Relaxed structures: Cmce BaB2Se6(001) on F-43m ZnSe(110)

1 cell of BaB2Se6(001) on 2 of ZnSe(110), with [1-10] along [1-1-2]; the film is strained by +3.7% and +0.1% in the plane and −0.5% along its normal. The learned potential PET-MAD placed the film on the substrate, for up to three pairs of terminations. DFT then relaxed up to 6 Å on each side of the interface, with the rest of the substrate held and the rest of the film rigid, and the same atoms of each slab alone.

The interface (8 B, 4 Ba, 44 Se and 20 Zn atoms), relaxed in r2SCAN+rVV10:
76
Lattice="3.9914 5.6447 0 -3.9914 5.6447 0 0 0 53.76" pbc="T T F"
Se -0.003 4.356 7.362
Se -0.003 10.001 7.362
Zn -2 3.236 7.995
Zn 1.991 3.236 7.995
Zn 0.001 5.633 9.431
Zn 0.001 11.277 9.431
Se -1.996 7.052 9.533
Se 1.995 7.052 9.533
Zn -1.994 2.833 11.531
Zn 1.997 2.833 11.531
Se 0 4.252 11.487
Se 0 9.897 11.487
Zn 0 0 13.501
Zn 0 5.645 13.501
Se -1.996 7.056 13.501
Se 1.996 7.056 13.501
Zn -1.996 2.822 15.496
Zn 1.996 2.822 15.496
Se 0 4.234 15.496
Se 0 9.878 15.496
Zn 0 0 17.492
Zn 0 5.645 17.492
Se -1.996 7.056 17.492
Se 1.996 7.056 17.492
Zn -1.996 2.822 19.488
Zn 1.996 2.822 19.488
Se 0 4.234 19.488
Se 0 9.878 19.488
Zn -0.002 0.01 21.461
Zn 0.005 5.656 21.46
Se -1.995 7.067 21.494
Se 1.997 7.078 21.498
Se 0.013 4.223 23.451
Zn 1.999 8.462 23.549
Se -0.008 9.867 23.452
Zn -1.993 8.432 23.556
Zn -0.021 0.382 25.018
Zn 0.021 6.03 25.013
Se -1.995 7.139 25.605
Se 1.996 7.204 25.618
Se 2.626 4.062 28.321
Se 0.222 1.804 28.656
Se 0.236 6.254 28.675
B 1.757 2.741 29.651
B 1.773 5.339 29.687
Ba -2.244 4.014 29.898
Se 3.139 6.562 30.597
Se -0.874 7.174 30.578
Se 1.049 4.027 31.142
Se 0.956 9.66 33.33
Se -0.815 1.637 33.802
Se -0.829 6.353 33.81
Ba 1.705 3.998 34.765
B -2.283 5.297 34.779
B 1.709 8.345 34.754
Se 0.249 0.726 35.731
Se 0.26 7.276 35.719
Se -1.534 3.981 36.208
Se 2.446 3.984 38.443
Se 0.258 1.627 38.937
Se 0.248 6.372 38.926
B 1.706 2.701 39.899
Ba -2.298 3.988 39.883
B 1.706 5.297 39.879
Se 3.164 6.348 40.849
Se -0.811 7.297 40.854
Se 0.947 4.014 41.323
Se -2.808 4.024 43.526
Se -0.787 1.506 44.122
Se -0.784 6.547 44.124
Ba 1.828 4.028 44.719
B -2.148 5.318 45.027
B 1.842 8.379 45.029
Se 0.295 0.551 46.03
Se 0.292 7.502 46.035
Se -1.291 4.026 46.382

The strained slab of Cmce BaB2Se6(001) alone (8 B, 4 Ba and 24 Se atoms), relaxed in r2SCAN+rVV10:
36
Lattice="3.9914 5.6447 0 -3.9914 5.6447 0 0 0 32" pbc="T T F"
Se 2.717 4.005 6.976
Se 0.315 1.81 7.311
Se 0.316 6.202 7.313
B 1.851 2.716 8.323
B 1.853 5.295 8.323
Ba -2.147 4.005 8.602
Se 3.228 6.514 9.227
Se -0.766 7.142 9.227
Se 1.149 4.006 9.814
Se 1.002 9.647 12.004
Se -0.769 1.624 12.476
Se -0.783 6.34 12.484
Ba 1.751 3.985 13.439
B 1.755 8.332 13.428
B -2.237 5.284 13.453
Se 0.295 0.712 14.405
Se 0.306 7.262 14.393
Se -1.488 3.968 14.882
Se 2.492 3.971 17.117
Se 0.304 1.613 17.611
Se 0.294 6.359 17.6
B 1.752 2.688 18.573
Ba -2.252 3.975 18.558
B 1.752 5.284 18.553
Se 3.21 6.334 19.524
Se -0.764 7.284 19.528
Se 0.993 4.001 19.998
Se -2.761 4.011 22.2
Se -0.741 1.493 22.797
Se -0.738 6.534 22.798
Ba 1.874 4.014 23.393
B -2.102 5.304 23.701
B 1.888 8.365 23.703
Se 0.341 0.538 24.705
Se 0.338 7.489 24.709
Se -1.245 4.013 25.056
